Relaxed surfaces of TiB2 (P6/mmm)

Miller indices refer to the conventional cell with roughly a = 3.0 Å, c = 3.2 Å. A slab's termination, or an adsorbate's site, needn't be the most stable one. Unless it was free, the lattice is the bulk crystal's, which may come from another functional.

A (10-11) slab with Ti beyond the crystal's formula (B22Ti12), relaxed in r2SCAN:
34
Lattice="4.4194 0 0 -2.0706 5.6846 0 0 0 25.5405" pbc="T T F"
B -0.812 4.538 7.431
Ti 2.388 0.783 7.771
Ti 1.316 3.787 7.777
B 0.186 0.008 8.032
B -0.912 2.965 8.005
B 2.472 2.51 9.33
B 1.471 5.362 9.394
Ti 0.277 1.714 9.665
Ti -0.75 4.55 9.757
B 2.492 0.912 10.053
B 1.45 3.746 10.074
B 1.45 0.532 11.409
B 0.413 3.366 11.416
Ti 2.631 2.565 11.74
Ti 1.595 5.412 11.76
B 0.417 1.761 12.096
B -0.619 4.605 12.097
B 3.803 1.383 13.443
B 2.766 4.228 13.445
Ti 1.588 0.577 13.781
Ti 0.552 3.424 13.801
B 2.771 2.623 14.125
B 1.733 5.457 14.132
B 1.734 2.243 15.466
B 0.691 5.077 15.488
Ti -0.486 1.439 15.783
Ti -1.513 4.275 15.876
B 1.713 0.627 16.147
B 0.711 3.479 16.211
B 0.648 0.296 17.508
B -0.324 3.023 17.535
Ti 1.868 2.202 17.763
Ti 0.795 5.206 17.77
B -0.424 1.451 18.11

A (10-11) slab with Ti2 beyond the crystal's formula (B20Ti12), relaxed in r2SCAN:
32
Lattice="3.025 0 0 0 8.305 0 0 0 25.5405" pbc="T T F"
B 1.512 0.798 7.441
Ti 0 2.472 7.778
Ti 1.512 6.773 7.766
B 0 0.199 7.931
B 1.512 3.197 9.393
B 0 7.365 9.366
Ti 0 5.008 9.704
Ti 1.512 0.861 9.763
B 1.512 6.79 10.03
B 0 2.658 10.055
B 0 1.553 11.441
B 1.512 5.697 11.413
Ti 1.512 3.352 11.748
Ti 0 7.493 11.741
B 1.512 0.994 12.097
B 0 5.142 12.08
B 1.512 8.2 13.444
B 0 4.052 13.461
Ti 0 1.701 13.8
Ti 1.512 5.841 13.792
B 1.512 3.496 14.127
B 0 7.64 14.099
B 1.512 2.403 15.51
B 0 6.535 15.485
Ti 1.512 0.027 15.778
Ti 0 4.185 15.836
B 1.512 5.997 16.148
B 0 1.828 16.175
B 0 0.689 17.609
Ti 1.512 2.42 17.775
Ti 0 6.721 17.763
B 1.512 0.09 18.099

A (10-11) slab with Ti6 beyond the crystal's formula (B20Ti16), relaxed in r2SCAN:
36
Lattice="3.025 0 0 0 8.305 0 0 0 30.9607" pbc="T T F"
Ti 0 0.243 8.895
Ti 0 2.833 9.476
Ti 1.512 6.373 9.476
B 0 7.325 10.992
B 1.512 3.22 11.107
Ti 1.512 0.842 11.35
Ti 0 5.002 11.496
B 0 2.667 11.75
B 1.512 6.781 11.727
B 0 1.527 13.078
B 1.512 5.707 13.132
Ti 0 7.495 13.42
Ti 1.512 3.351 13.455
B 1.512 0.981 13.762
B 0 5.154 13.808
B 0 4.046 15.145
B 1.512 8.197 15.14
Ti 0 1.69 15.462
Ti 1.512 5.851 15.499
B 1.512 3.495 15.815
B 0 7.648 15.821
B 1.512 2.387 17.153
B 0 6.559 17.199
Ti 1.512 0.046 17.54
Ti 0 4.189 17.506
B 0 1.834 17.829
B 1.512 6.013 17.882
B 0 0.759 19.234
B 1.512 4.874 19.211
Ti 1.512 2.539 19.465
Ti 0 6.698 19.61
B 0 4.321 19.854
B 1.512 0.216 19.969
Ti 0 1.167 21.485
Ti 1.512 4.707 21.485
Ti 1.512 7.298 22.066

A (10-11) slab with Ti4 beyond the crystal's formula (B20Ti14), relaxed in r2SCAN:
34
Lattice="3.025 0 0 0 8.305 0 0 0 28.9281" pbc="T T F"
Ti 0 8.205 7.553
B 1.512 0.788 9.035
Ti 1.512 6.79 9.339
Ti 0 2.5 9.48
B 0 0.208 9.75
B 1.512 3.21 11.081
B 0 7.335 11.063
Ti 1.512 0.86 11.422
Ti 0 5.009 11.431
B 0 2.673 11.75
B 1.512 6.78 11.731
B 0 1.547 13.12
B 1.512 5.699 13.108
Ti 1.512 3.353 13.443
Ti 0 7.497 13.436
B 1.512 0.997 13.791
B 0 5.144 13.777
B 1.512 8.197 15.137
B 0 4.049 15.151
Ti 0 1.696 15.492
Ti 1.512 5.84 15.485
B 1.512 3.494 15.821
B 0 7.646 15.808
B 1.512 2.413 17.197
B 0 6.52 17.178
Ti 1.512 0.029 17.506
Ti 0 4.184 17.497
B 1.512 5.984 17.847
B 0 1.858 17.865
B 0 0.681 19.178
Ti 0 6.694 19.449
Ti 1.512 2.403 19.589
B 1.512 0.101 19.893
Ti 0 0.989 21.376
